Relaxed structures from a DFT study of an adlayer of Me-amd on Cu(111)

They can include metastable forms and reference structures, such as a clean host or a free molecule. Learned potentials proposed many of the starting structures, and made any amorphous part.

A slab (C20Cu100H45N10), relaxed in rev-vdW-DF2 with the first 50 atoms held:
175
Lattice="12.7551 0 0 -6.3776 11.0463 0 0 0 25" pbc="T T F"
Cu 1.275 0.736 6
Cu 3.826 0.736 6
Cu 6.378 0.736 6
Cu 8.929 0.736 6
Cu 11.48 0.736 6
Cu 0 2.946 6
Cu 2.551 2.946 6
Cu 5.102 2.946 6
Cu 7.653 2.946 6
Cu 10.204 2.946 6
Cu -1.276 5.155 6
Cu 1.275 5.155 6
Cu 3.826 5.155 6
Cu 6.378 5.155 6
Cu 8.929 5.155 6
Cu -2.551 7.364 6
Cu 0 7.364 6
Cu 2.551 7.364 6
Cu 5.102 7.364 6
Cu 7.653 7.364 6
Cu -3.827 9.573 6
Cu -1.276 9.573 6
Cu 1.275 9.573 6
Cu 3.826 9.573 6
Cu 6.378 9.573 6
Cu 0 0 8.083
Cu 2.551 0 8.083
Cu 5.102 0 8.083
Cu 7.653 0 8.083
Cu 10.204 0 8.083
Cu -1.276 2.209 8.083
Cu 1.276 2.209 8.083
Cu 3.826 2.209 8.083
Cu 6.378 2.209 8.083
Cu 8.929 2.209 8.083
Cu -2.551 4.418 8.083
Cu 0 4.418 8.083
Cu 2.551 4.418 8.083
Cu 5.102 4.418 8.083
Cu 7.653 4.418 8.083
Cu -3.827 6.628 8.083
Cu -1.276 6.628 8.083
Cu 1.275 6.628 8.083
Cu 3.826 6.628 8.083
Cu 6.378 6.628 8.083
Cu -5.102 8.837 8.083
Cu -2.551 8.837 8.083
Cu 0 8.837 8.083
Cu 2.551 8.837 8.083
Cu 5.102 8.837 8.083
Cu 2.521 1.47 10.112
Cu 5.084 1.494 10.131
Cu 7.633 1.515 10.145
Cu 10.208 1.458 10.132
Cu -1.273 3.67 10.144
Cu 1.243 3.681 10.139
Cu 3.846 3.674 10.142
Cu -2.564 5.914 10.139
Cu -0.003 5.901 10.112
Cu 5.11 5.901 10.113
Cu 7.648 5.924 10.146
Cu -1.305 8.084 10.149
Cu 3.817 8.1 10.143
Cu -2.587 10.292 10.132
Cu 0.022 10.296 10.148
Cu 2.528 10.303 10.139
Cu -0.031 1.485 10.197
Cu 6.366 3.666 10.19
Cu 8.896 3.673 10.163
Cu 2.553 5.936 10.151
Cu 1.303 8.128 10.197
Cu 6.414 8.131 10.233
Cu -5.116 10.298 10.197
Cu 5.136 10.331 10.227
Cu -3.83 8.107 10.271
Cu 6.325 0.749 12.124
Cu 8.845 0.733 12.091
Cu 3.801 0.757 12.105
Cu 2.538 2.963 12.114
Cu 10.188 2.953 12.145
Cu -1.265 5.143 12.135
Cu 3.827 5.148 12.135
Cu 8.94 5.144 12.133
Cu 1.286 5.182 12.128
Cu 6.341 5.167 12.136
Cu 0.011 7.346 12.123
Cu 5.069 7.354 12.141
Cu -1.282 9.579 12.105
Cu 3.779 9.564 12.126
Cu 1.268 0.788 12.173
Cu 11.408 0.784 12.328
Cu 0.022 2.985 12.333
Cu -2.499 7.341 12.338
Cu -3.85 9.626 12.305
Cu 5.061 2.939 12.362
Cu 7.626 2.972 12.373
Cu 7.676 7.299 12.373
Cu 2.547 7.36 12.405
Cu 1.227 9.579 12.398
Cu 6.325 9.578 12.408
N 10.937 1.41 14.193
N -3.936 10.028 14.233
N 5.177 2.834 14.345
N -0.094 2.933 14.309
N 7.454 3.265 14.348
N 7.92 6.89 14.318
N -2.525 7.067 14.297
H -1.888 9.688 14.319
H 8.832 1.315 14.363
H 9.455 3.881 14.424
H 1.463 4.304 14.44
H 5.844 7.004 14.429
H -0.431 7.089 14.357
N 2.464 7.487 14.394
N 1.225 9.452 14.397
N 6.53 9.727 14.383
H 3.282 10.803 14.432
H 6.498 0.183 14.475
H 3.142 2.376 14.451
H 3.624 5.754 14.492
C 9.738 0.804 14.742
H 4.549 9.149 14.684
C -1.036 2.216 14.918
C -5.06 10.037 14.948
C -2.665 10.203 14.908
H 4.021 0.211 14.991
C 6.306 3.083 15.008
C 6.683 6.624 15.03
C -3.674 6.931 14.969
C 3.948 2.729 15.114
C 8.617 3.693 15.116
C 0.766 3.781 15.112
C -1.284 7.036 15.053
C 1.835 8.464 15.055
H 6.508 5.542 15.171
C 3.139 6.464 15.18
C 0.559 10.494 15.169
C 5.388 9.559 15.265
H 3.635 3.706 15.526
H -1.165 6.103 15.636
H 0.205 4.555 15.669
H 8.424 4.627 15.66
H 5.058 10.503 15.723
H 9.674 0.823 15.844
H 8.951 2.942 15.85
H 1.371 3.213 15.843
H 2.443 5.888 15.82
H 3.927 6.878 15.837
H -1.18 7.884 15.759
H -0.263 10.101 15.794
H 1.246 11.044 15.837
H -2.645 9.755 15.918
H 4.016 2.022 15.962
H 6.617 7.116 16.015
H 5.594 8.852 16.09
C -1.164 2.355 16.421
C -5.012 10.408 16.419
C 6.253 3.142 16.523
C -3.594 6.845 16.482
H 2.182 0.067 16.622
C 1.846 8.423 16.57
H -1.508 3.369 16.687
H -5.952 10.875 16.734
H -2.945 6.011 16.791
H 10.902 1.635 16.872
H -0.18 2.222 16.893
H 5.93 2.168 16.925
H 5.513 3.885 16.859
H 1.455 7.459 16.931
H -3.134 7.761 16.886
H 2.879 8.507 16.945
H 7.216 3.392 16.976
H 8.188 6.708 16.961
H 1.254 9.222 17.023
H -4.859 9.523 17.058

A slab (C24Cu100H54N12), relaxed in rev-vdW-DF2 with the first 50 atoms held:
190
Lattice="12.7551 0 0 -6.3776 11.0463 0 0 0 25" pbc="T T F"
Cu 1.275 0.736 6
Cu 3.826 0.736 6
Cu 6.378 0.736 6
Cu 8.929 0.736 6
Cu 11.48 0.736 6
Cu 0 2.946 6
Cu 2.551 2.946 6
Cu 5.102 2.946 6
Cu 7.653 2.946 6
Cu 10.204 2.946 6
Cu -1.276 5.155 6
Cu 1.275 5.155 6
Cu 3.826 5.155 6
Cu 6.378 5.155 6
Cu 8.929 5.155 6
Cu -2.551 7.364 6
Cu 0 7.364 6
Cu 2.551 7.364 6
Cu 5.102 7.364 6
Cu 7.653 7.364 6
Cu -3.827 9.573 6
Cu -1.276 9.573 6
Cu 1.275 9.573 6
Cu 3.826 9.573 6
Cu 6.378 9.573 6
Cu 0 0 8.083
Cu 2.551 0 8.083
Cu 5.102 0 8.083
Cu 7.653 0 8.083
Cu 10.204 0 8.083
Cu -1.276 2.209 8.083
Cu 1.276 2.209 8.083
Cu 3.826 2.209 8.083
Cu 6.378 2.209 8.083
Cu 8.929 2.209 8.083
Cu -2.551 4.418 8.083
Cu 0 4.418 8.083
Cu 2.551 4.418 8.083
Cu 5.102 4.418 8.083
Cu 7.653 4.418 8.083
Cu -3.827 6.628 8.083
Cu -1.276 6.628 8.083
Cu 1.275 6.628 8.083
Cu 3.826 6.628 8.083
Cu 6.378 6.628 8.083
Cu -5.102 8.837 8.083
Cu -2.551 8.837 8.083
Cu 0 8.837 8.083
Cu 2.551 8.837 8.083
Cu 5.102 8.837 8.083
Cu 10.209 1.437 10.101
Cu 2.54 1.45 10.129
Cu 7.606 1.485 10.098
Cu 8.947 3.713 10.098
Cu -3.798 8.079 10.125
Cu -1.308 8.121 10.125
Cu 6.393 8.118 10.129
Cu -5.153 10.295 10.126
Cu -2.56 10.359 10.125
Cu -0.059 1.489 10.2
Cu 5.066 1.502 10.223
Cu -1.248 3.716 10.183
Cu 1.242 3.697 10.152
Cu 3.819 3.681 10.16
Cu 6.324 3.705 10.176
Cu 7.662 5.85 10.2
Cu -2.524 5.905 10.223
Cu -0.015 5.898 10.16
Cu 2.541 5.894 10.234
Cu 5.097 5.868 10.153
Cu 1.293 8.124 10.155
Cu 3.824 8.107 10.157
Cu 2.553 10.266 10.18
Cu 5.087 10.28 10.228
Cu 0.028 10.351 10.202
Cu 8.833 0.765 12.048
Cu 7.698 3.011 12.047
Cu 1.222 0.683 12.119
Cu 2.473 2.89 12.071
Cu 10.212 2.871 12.051
Cu 5.172 7.349 12.068
Cu 7.71 7.37 12.121
Cu -0.033 7.459 12.066
Cu -3.845 9.579 12.09
Cu -1.323 9.642 12.116
Cu 3.741 0.73 12.328
Cu 11.377 0.653 12.309
Cu 6.326 0.861 12.307
Cu 3.818 5.125 12.259
Cu 9.035 5.129 12.305
Cu 1.224 5.18 12.254
Cu -2.54 7.438 12.326
Cu 2.57 7.398 12.258
Cu 6.407 9.525 12.343
Cu -0.034 2.842 12.362
Cu 5.067 2.999 12.356
Cu -1.239 5.156 12.362
Cu 6.467 5.199 12.356
Cu 3.779 9.541 12.356
Cu 1.176 9.658 12.366
H 2.306 3.354 14.045
H 0.426 7.375 14.035
H 8.985 0.933 14.108
H 7.766 2.791 14.096
H 9.988 2.93 14.104
N 4.19 4.265 14.102
N 0.285 5.286 14.099
H 4.863 6.993 14.053
N 3.126 8.159 14.108
N 5.973 1.747 14.151
N -2.791 5.004 14.156
N 4.419 10.97 14.165
N 3.885 0.814 14.315
N 6.254 5.218 14.349
N -2.547 7.278 14.315
N 6.262 9.615 14.336
N 0.079 3.022 14.357
N 1.266 9.468 14.364
H -2.34 9.324 14.529
H -4.365 11.011 14.535
H -4.831 8.409 14.568
H 0.235 0.999 14.699
H 7.932 6.364 14.679
H -0.559 10.357 14.7
C 7.084 2.354 14.844
C 2.996 3.814 14.77
C 0.487 6.549 14.761
C 4.114 7.351 14.776
C 9.709 0.576 14.857
C 4.947 1.331 14.908
C 9.937 3.739 14.851
C 0.188 4.217 14.903
C 5.167 4.717 14.902
C -2.636 6.102 14.91
C 2.243 8.774 14.911
C 5.287 10.286 14.924
C 2.805 0.385 15.166
H 2.466 4.663 15.231
C 7.252 5.729 15.245
H 3.646 6.463 15.229
H 1.489 6.591 15.216
C -2.376 8.43 15.162
C 7.171 8.9 15.194
C 0.022 1.907 15.26
C 0.331 10.081 15.263
H 7.668 1.64 15.447
H 9.022 3.584 15.444
H 10.028 1.447 15.452
H 3.178 3.055 15.544
H 6.786 3.17 15.508
H -1.969 3.597 15.524
H -0.259 6.769 15.539
H 2.784 10.955 15.528
H 4.673 7.886 15.558
H 2.383 1.221 15.742
H -0.969 1.812 15.736
H 7.829 4.921 15.725
H -1.441 8.375 15.738
H 0.748 10.984 15.741
H 6.654 8.128 15.785
H -3.19 8.551 15.897
H -5.068 9.553 15.918
H -3.266 10.667 15.899
H 0.749 1.984 16.085
H 6.825 6.326 16.067
H 0.026 9.417 16.088
C 5.003 1.348 16.423
C 0.269 4.338 16.419
C 5.03 4.73 16.417
C -2.653 6.05 16.426
C 2.301 8.642 16.426
C 5.241 10.329 16.44
H 4.922 0.315 16.8
H 5.926 1.78 16.817
H 1.173 3.832 16.79
H 4.118 4.245 16.773
H -2.746 5.035 16.823
H 0.304 5.371 16.77
H 5.017 5.767 16.786
H -3.506 6.641 16.798
H 1.4 8.127 16.793
H 3.167 8.079 16.78
H 6.182 10.759 16.817
H 4.415 10.929 16.831
H 4.154 1.896 16.858
H -0.581 3.839 16.908
H 5.889 4.244 16.904
H -1.753 6.509 16.862
H 5.172 9.322 16.876
H 2.309 9.627 16.916

A slab (C24Cu100H54N12), relaxed in rev-vdW-DF2 with the first 50 atoms held:
190
Lattice="12.7551 0 0 -6.3776 11.0463 0 0 0 25" pbc="T T F"
Cu 1.275 0.736 6
Cu 3.826 0.736 6
Cu 6.378 0.736 6
Cu 8.929 0.736 6
Cu 11.48 0.736 6
Cu 0 2.946 6
Cu 2.551 2.946 6
Cu 5.102 2.946 6
Cu 7.653 2.946 6
Cu 10.204 2.946 6
Cu -1.276 5.155 6
Cu 1.275 5.155 6
Cu 3.826 5.155 6
Cu 6.378 5.155 6
Cu 8.929 5.155 6
Cu -2.551 7.364 6
Cu 0 7.364 6
Cu 2.551 7.364 6
Cu 5.102 7.364 6
Cu 7.653 7.364 6
Cu -3.827 9.573 6
Cu -1.276 9.573 6
Cu 1.275 9.573 6
Cu 3.826 9.573 6
Cu 6.378 9.573 6
Cu 0 0 8.083
Cu 2.551 0 8.083
Cu 5.102 0 8.083
Cu 7.653 0 8.083
Cu 10.204 0 8.083
Cu -1.276 2.209 8.083
Cu 1.276 2.209 8.083
Cu 3.826 2.209 8.083
Cu 6.378 2.209 8.083
Cu 8.929 2.209 8.083
Cu -2.551 4.418 8.083
Cu 0 4.418 8.083
Cu 2.551 4.418 8.083
Cu 5.102 4.418 8.083
Cu 7.653 4.418 8.083
Cu -3.827 6.628 8.083
Cu -1.276 6.628 8.083
Cu 1.275 6.628 8.083
Cu 3.826 6.628 8.083
Cu 6.378 6.628 8.083
Cu -5.102 8.837 8.083
Cu -2.551 8.837 8.083
Cu 0 8.837 8.083
Cu 2.551 8.837 8.083
Cu 5.102 8.837 8.083
Cu 10.207 1.428 10.113
Cu 7.603 1.505 10.122
Cu -0.026 5.875 10.142
Cu 5.137 5.894 10.103
Cu -3.791 8.086 10.126
Cu -1.324 8.099 10.132
Cu 3.806 8.121 10.145
Cu 6.403 8.133 10.111
Cu -5.124 10.312 10.12
Cu 0.018 10.293 10.146
Cu -2.56 10.382 10.147
Cu -0.038 1.458 10.199
Cu 2.552 1.499 10.216
Cu 5.048 1.504 10.166
Cu -1.248 3.681 10.168
Cu 1.294 3.664 10.225
Cu 3.805 3.676 10.16
Cu 6.341 3.702 10.192
Cu 8.886 3.671 10.17
Cu -2.536 5.868 10.227
Cu 2.498 5.928 10.159
Cu 7.686 5.851 10.17
Cu 1.276 8.124 10.158
Cu 2.535 10.271 10.193
Cu 5.083 10.283 10.211
Cu 3.843 5.229 12.038
Cu 5.142 7.413 12.042
Cu 1.32 0.684 12.144
Cu 6.243 0.726 12.111
Cu 8.806 0.759 12.076
Cu 10.207 2.853 12.067
Cu -0.046 7.439 12.065
Cu 7.712 7.38 12.083
Cu -3.793 9.582 12.103
Cu -1.346 9.605 12.139
Cu 1.253 5.21 12.219
Cu 11.373 0.662 12.313
Cu 0.021 2.821 12.281
Cu 7.556 2.944 12.277
Cu 5.072 2.957 12.264
Cu -1.21 5.106 12.311
Cu 9.005 5.074 12.298
Cu 6.394 5.256 12.265
Cu -2.553 7.351 12.348
Cu 2.543 7.45 12.256
Cu 6.421 9.558 12.255
Cu 2.617 2.918 12.377
Cu 1.148 9.646 12.401
Cu 3.778 9.583 12.367
Cu 3.784 0.635 12.86
H 3.109 5.312 13.868
H 9.634 2.731 14.036
N 0.247 5.238 14.042
H 4.669 6.846 14.086
H 0.193 7.341 14.07
N 3.025 8.112 14.139
H 6.933 0.991 14.198
N 0.269 2.958 14.232
N 6.81 3.046 14.173
N 9.75 4.799 14.165
N 6.655 5.328 14.229
N 6.463 9.727 14.22
N 4.484 10.874 14.212
H 9.04 0.806 14.297
N 3.322 3.261 14.262
N -2.594 7.043 14.329
H 6.68 7.391 14.335
H -4.452 8.799 14.277
H 0.575 0.93 14.439
N 1.182 9.451 14.419
H -2.21 9.036 14.553
C 3.383 4.636 14.703
C 0.39 6.491 14.745
C 9.811 3.505 14.801
C 0.293 4.135 14.815
C 4.127 7.468 14.812
H -0.614 10.418 14.775
N 3.649 1.057 14.902
C 6.824 1.815 14.917
C 6.742 4.178 14.876
C -2.744 5.863 14.916
C 2.176 8.765 14.946
C -5.07 9.435 14.922
C 5.484 10.303 14.895
C 9.812 0.45 14.991
H 4.388 4.911 15.045
C 6.877 6.535 14.986
C 0.391 1.801 15.074
H 1.415 6.607 15.118
H -4.509 10.36 15.113
C 3.548 2.35 15.207
H 10.794 3.301 15.248
C -2.354 8.157 15.194
H 4.84 8.189 15.22
H 7.916 6.615 15.329
C 0.221 10.003 15.345
H 5.896 1.639 15.473
H 2.654 4.885 15.493
H 10.18 1.312 15.572
H 7.676 1.746 15.62
H 9.035 3.344 15.568
H -0.303 6.602 15.588
H 3.805 6.807 15.636
H -0.529 1.635 15.661
H 2.94 10.818 15.696
H 1.229 1.869 15.786
H -1.452 8.033 15.81
H -2.532 10.21 15.762
H 6.225 6.629 15.877
H -3.182 8.346 15.9
H 7.539 8.905 15.881
H -0.17 9.248 16.043
H 0.648 10.805 15.973
C 3.788 0.197 16.067
C 0.372 4.2 16.328
C 6.778 4.195 16.392
C -2.66 5.772 16.43
C 5.56 10.329 16.413
C 2.343 8.659 16.455
H 4.696 0.411 16.664
C 3.689 2.759 16.668
H 1.243 3.641 16.688
H 7.641 4.775 16.746
H 0.44 5.216 16.724
H 3.397 8.701 16.747
H 6.478 10.841 16.738
H 2.928 0.277 16.762
H 6.832 3.196 16.835
H -0.509 3.713 16.777
H 3.628 3.836 16.83
H 5.884 4.699 16.792
H 9.946 4.753 16.8
H -1.695 6.132 16.812
H 1.95 7.695 16.821
H 5.621 9.307 16.819
H -3.424 6.421 16.887
H 4.706 10.832 16.877
H 1.811 9.453 16.99
H 4.648 2.413 17.079
H 2.91 2.277 17.279

A slab (C24Cu100H54N12), relaxed in rev-vdW-DF2 with the first 50 atoms held:
190
Lattice="12.7551 0 0 -6.3776 11.0463 0 0 0 25" pbc="T T F"
Cu 1.275 0.736 6
Cu 3.826 0.736 6
Cu 6.378 0.736 6
Cu 8.929 0.736 6
Cu 11.48 0.736 6
Cu 0 2.946 6
Cu 2.551 2.946 6
Cu 5.102 2.946 6
Cu 7.653 2.946 6
Cu 10.204 2.946 6
Cu -1.276 5.155 6
Cu 1.275 5.155 6
Cu 3.826 5.155 6
Cu 6.378 5.155 6
Cu 8.929 5.155 6
Cu -2.551 7.364 6
Cu 0 7.364 6
Cu 2.551 7.364 6
Cu 5.102 7.364 6
Cu 7.653 7.364 6
Cu -3.827 9.573 6
Cu -1.276 9.573 6
Cu 1.275 9.573 6
Cu 3.826 9.573 6
Cu 6.378 9.573 6
Cu 0 0 8.083
Cu 2.551 0 8.083
Cu 5.102 0 8.083
Cu 7.653 0 8.083
Cu 10.204 0 8.083
Cu -1.276 2.209 8.083
Cu 1.276 2.209 8.083
Cu 3.826 2.209 8.083
Cu 6.378 2.209 8.083
Cu 8.929 2.209 8.083
Cu -2.551 4.418 8.083
Cu 0 4.418 8.083
Cu 2.551 4.418 8.083
Cu 5.102 4.418 8.083
Cu 7.653 4.418 8.083
Cu -3.827 6.628 8.083
Cu -1.276 6.628 8.083
Cu 1.275 6.628 8.083
Cu 3.826 6.628 8.083
Cu 6.378 6.628 8.083
Cu -5.102 8.837 8.083
Cu -2.551 8.837 8.083
Cu 0 8.837 8.083
Cu 2.551 8.837 8.083
Cu 5.102 8.837 8.083
Cu 10.22 1.41 10.104
Cu 7.63 1.496 10.111
Cu 3.803 3.7 10.138
Cu 5.159 5.896 10.099
Cu -3.776 8.098 10.131
Cu -1.309 8.105 10.134
Cu 3.819 8.106 10.148
Cu 6.418 8.147 10.121
Cu -5.129 10.312 10.146
Cu 0.035 10.295 10.149
Cu -2.558 10.384 10.146
Cu -0.044 1.468 10.204
Cu 2.54 1.511 10.19
Cu 5.054 1.515 10.171
Cu -1.247 3.685 10.162
Cu 1.28 3.692 10.206
Cu 6.343 3.688 10.195
Cu 8.89 3.682 10.154
Cu -2.552 5.89 10.213
Cu -0.043 5.88 10.169
Cu 2.484 5.934 10.157
Cu 7.69 5.869 10.16
Cu 1.276 8.121 10.178
Cu 2.552 10.25 10.189
Cu 5.105 10.268 10.268
Cu 10.194 2.831 12.027
Cu 3.848 5.302 12.017
Cu 5.194 7.421 12.045
Cu 1.29 0.695 12.136
Cu 6.299 0.741 12.096
Cu 8.853 0.711 12.065
Cu -0.042 7.441 12.107
Cu 7.732 7.405 12.093
Cu -3.799 9.581 12.129
Cu -1.313 9.617 12.13
Cu 7.596 2.906 12.246
Cu 6.433 5.227 12.243
Cu 11.433 0.651 12.348
Cu 0.043 2.878 12.295
Cu 2.569 3.036 12.286
Cu 5.042 3.043 12.276
Cu -1.293 5.109 12.286
Cu 8.972 5.103 12.296
Cu 1.222 5.257 12.256
Cu 2.562 7.465 12.275
Cu 3.793 0.742 12.388
Cu -2.531 7.41 12.369
Cu 3.813 9.553 12.379
Cu 6.475 9.549 12.466
Cu 1.168 9.64 12.453
H 10.489 2.777 13.949
H 3.426 5.398 13.935
N 3.779 3.338 14.035
N -2.55 4.846 14.037
H 4.854 6.995 14.058
H 7.173 0.87 14.204
H 9.229 1.182 14.181
N 7.073 2.923 14.166
N 0.552 2.968 14.224
N 6.946 5.195 14.164
N 0.681 5.251 14.177
H 6.922 7.247 14.237
H 0.583 7.328 14.228
N 3.194 8.245 14.158
N 10.95 0.036 14.259
H 0.761 0.908 14.404
N 3.674 1.079 14.367
N -2.39 7.106 14.351
N 1.294 9.497 14.491
N 6.435 9.755 14.497
C 10.225 3.557 14.686
C 3.765 4.638 14.666
H -1.776 9.02 14.688
H -3.289 10.211 14.736
C 6.995 4.058 14.845
C 4.268 7.536 14.817
C 9.85 0.682 14.935
C 6.974 1.697 14.898
C 3.776 2.291 14.872
C 0.623 4.123 14.874
C -2.477 5.898 14.866
C 7.068 6.403 14.922
C 0.746 6.482 14.911
H -4.576 8.713 14.868
H -0.483 10.452 14.929
C 0.57 1.784 15.036
H 4.754 4.941 15.028
C 2.327 8.846 14.991
C 5.428 10.421 15.043
H 9.255 3.287 15.125
C 3.421 0.028 15.307
H 5.977 1.537 15.322
C -2.112 8.166 15.274
H 4.958 8.2 15.342
H 8.059 6.517 15.382
H 1.737 6.609 15.376
C 7.372 9.179 15.434
H -0.396 1.64 15.548
H -1.749 3.48 15.457
H 3.036 4.71 15.489
H 3.9 6.787 15.538
C 0.354 10.003 15.464
H 2.826 11.027 15.468
H 10.181 1.447 15.66
H 7.711 1.623 15.718
H 6.317 6.487 15.73
H -0.01 6.561 15.705
H 1.347 1.811 15.815
H -2.979 8.467 15.888
H -2.08 10.789 15.917
H 2.625 0.296 16.02
H -1.314 7.902 15.983
H 6.915 8.412 16.086
H -0.031 9.214 16.126
H -4.955 9.925 16.117
H 0.791 10.765 16.134
C 3.904 2.456 16.377
C 0.651 4.121 16.394
C 6.97 4.1 16.361
C -2.494 5.729 16.375
C 2.462 8.742 16.503
C 5.326 10.47 16.559
H 4.211 3.462 16.67
H 6.083 4.642 16.722
H 7.837 4.656 16.743
H 9.885 4.749 16.683
H 4.641 1.742 16.774
H 6.97 3.106 16.818
H -0.179 3.526 16.808
H 1.575 3.657 16.761
H 0.606 5.124 16.824
H -1.487 5.84 16.804
H -3.118 6.505 16.841
H 3.388 8.268 16.83
H 2.961 2.222 16.894
H 1.621 8.164 16.916
H 4.437 10.992 16.92
H 5.328 9.46 16.993
H 2.406 9.735 16.973
H 6.21 10.981 16.973

A slab (C24Cu100H54N12), relaxed in rev-vdW-DF2 with the first 50 atoms held:
190
Lattice="12.7551 0 0 -6.3776 11.0463 0 0 0 25" pbc="T T F"
Cu 1.275 0.736 6
Cu 3.826 0.736 6
Cu 6.378 0.736 6
Cu 8.929 0.736 6
Cu 11.48 0.736 6
Cu 0 2.946 6
Cu 2.551 2.946 6
Cu 5.102 2.946 6
Cu 7.653 2.946 6
Cu 10.204 2.946 6
Cu -1.276 5.155 6
Cu 1.275 5.155 6
Cu 3.826 5.155 6
Cu 6.378 5.155 6
Cu 8.929 5.155 6
Cu -2.551 7.364 6
Cu 0 7.364 6
Cu 2.551 7.364 6
Cu 5.102 7.364 6
Cu 7.653 7.364 6
Cu -3.827 9.573 6
Cu -1.276 9.573 6
Cu 1.275 9.573 6
Cu 3.826 9.573 6
Cu 6.378 9.573 6
Cu 0 0 8.083
Cu 2.551 0 8.083
Cu 5.102 0 8.083
Cu 7.653 0 8.083
Cu 10.204 0 8.083
Cu -1.276 2.209 8.083
Cu 1.276 2.209 8.083
Cu 3.826 2.209 8.083
Cu 6.378 2.209 8.083
Cu 8.929 2.209 8.083
Cu -2.551 4.418 8.083
Cu 0 4.418 8.083
Cu 2.551 4.418 8.083
Cu 5.102 4.418 8.083
Cu 7.653 4.418 8.083
Cu -3.827 6.628 8.083
Cu -1.276 6.628 8.083
Cu 1.275 6.628 8.083
Cu 3.826 6.628 8.083
Cu 6.378 6.628 8.083
Cu -5.102 8.837 8.083
Cu -2.551 8.837 8.083
Cu 0 8.837 8.083
Cu 2.551 8.837 8.083
Cu 5.102 8.837 8.083
Cu -0.006 1.489 10.14
Cu -2.515 5.858 10.121
Cu -0.01 5.886 10.141
Cu 2.541 5.907 10.142
Cu 5.128 5.877 10.134
Cu -3.84 8.087 10.116
Cu -1.268 8.114 10.077
Cu 1.296 8.12 10.147
Cu 3.815 8.091 10.117
Cu 0.013 10.294 10.115
Cu -2.593 10.363 10.144
Cu 2.544 1.511 10.189
Cu 5.062 1.485 10.175
Cu 7.668 1.495 10.192
Cu 10.177 1.48 10.172
Cu -1.296 3.672 10.216
Cu 1.271 3.669 10.19
Cu 3.845 3.658 10.177
Cu 6.391 3.692 10.24
Cu 8.902 3.667 10.153
Cu 7.605 5.92 10.212
Cu 6.413 8.131 10.193
Cu -5.133 10.305 10.163
Cu 2.51 10.338 10.224
Cu 5.116 10.281 10.151
Cu 1.263 0.691 12.149
Cu 6.362 0.671 12.07
Cu 11.453 0.685 12.113
Cu 3.861 5.183 12.097
Cu 8.962 5.209 12.063
Cu -2.488 7.365 12.053
Cu -0.025 7.421 12.119
Cu 5.135 7.373 12.098
Cu -3.841 9.536 12.144
Cu 3.828 9.544 12.129
Cu -1.355 9.59 12.079
Cu -0.016 2.881 12.243
Cu 1.264 5.214 12.151
Cu 2.546 7.385 12.22
Cu 5.164 2.905 12.301
Cu 7.673 2.941 12.344
Cu 2.57 3.047 12.299
Cu 10.15 2.97 12.271
Cu -1.21 5.175 12.332
Cu 3.742 0.744 12.358
Cu 8.948 0.657 12.402
Cu 6.369 5.205 12.43
Cu 7.727 7.393 12.352
Cu 1.178 9.549 12.36
Cu 6.346 9.558 12.47
H 6.388 0.601 14.015
H 8.757 5.211 14.01
N 6.021 2.666 14.138
N 9.201 3.163 14.095
H -2.636 6.923 14.113
H 0.012 0.733 14.16
N -0.232 2.792 14.191
N -0.557 5.054 14.249
N 2.588 7.594 14.174
N -4.436 7.954 14.236
N 3.139 0.92 14.282
N 2.782 3.19 14.27
H 2.313 5.22 14.322
H 4.158 6.242 14.344
N 0.725 8.901 14.273
N 9.192 0.89 14.397
N 6.144 4.94 14.446
H 4.614 7.93 14.446
H -1.127 9.817 14.371
H -3.241 9.909 14.445
H -0.602 7.098 14.463
N 6.492 9.309 14.499
C 9.141 4.46 14.727
C 6.134 1.371 14.769
C 3.84 7.208 14.75
H 2.934 9.927 14.807
H 4.817 10.418 14.835
C -0.185 1.539 14.885
C 2.967 2.073 14.945
C 9.216 2.105 14.916
C -0.411 3.889 14.892
H 6.201 6.947 14.886
C -3.261 7.416 14.873
C 1.672 8.203 14.905
C 6.07 3.72 14.956
C 2.629 4.422 15.009
C 7.488 8.624 15.035
H -2.634 4.803 15.067
C -0.509 6.217 15.096
C -0.373 9.412 15.059
C -3.312 10.782 15.099
H 5.205 1.042 15.244
C 2.714 10.852 15.335
H 11.616 1.32 15.379
C 6.299 6.002 15.406
H -2.651 8.195 15.352
C 5.542 9.869 15.425
H 6.949 1.334 15.501
H 3.57 4.735 15.49
H 0.617 1.483 15.638
H 8.431 4.493 15.562
H 0.451 6.277 15.627
H -3.488 6.659 15.643
H -4.272 10.736 15.632
H -0.865 8.642 15.674
H 1.862 4.356 15.794
H 3.837 7.141 15.85
H -0.082 10.22 15.753
H 1.702 10.778 15.768
H 7.292 5.984 15.89
H -1.307 6.243 15.865
H -2.51 10.706 15.864
H 5.008 9.107 16.02
H 5.554 5.974 16.222
H 6 10.562 16.155
H 3.41 10.937 16.187
C 9.261 2.255 16.428
C -0.482 3.867 16.411
C 1.74 8.133 16.423
C 2.994 2.055 16.465
C 6.037 3.557 16.466
C 7.61 8.571 16.55
H 3.884 1.524 16.832
H 10.164 1.768 16.826
H 5.965 2.516 16.786
H -0.317 2.869 16.826
H 9.273 3.293 16.762
H -1.465 4.222 16.753
H 2.024 7.126 16.763
H 2.497 8.83 16.814
H 2.127 1.514 16.876
H 8.405 1.75 16.902
H 2.996 3.059 16.897
H 6.924 4.005 16.939
H 5.168 4.094 16.876
H 0.256 4.548 16.859
H -4.238 8.069 16.894
H 0.783 8.389 16.888
H 6.743 8.036 16.97
H -5.163 9.576 16.993
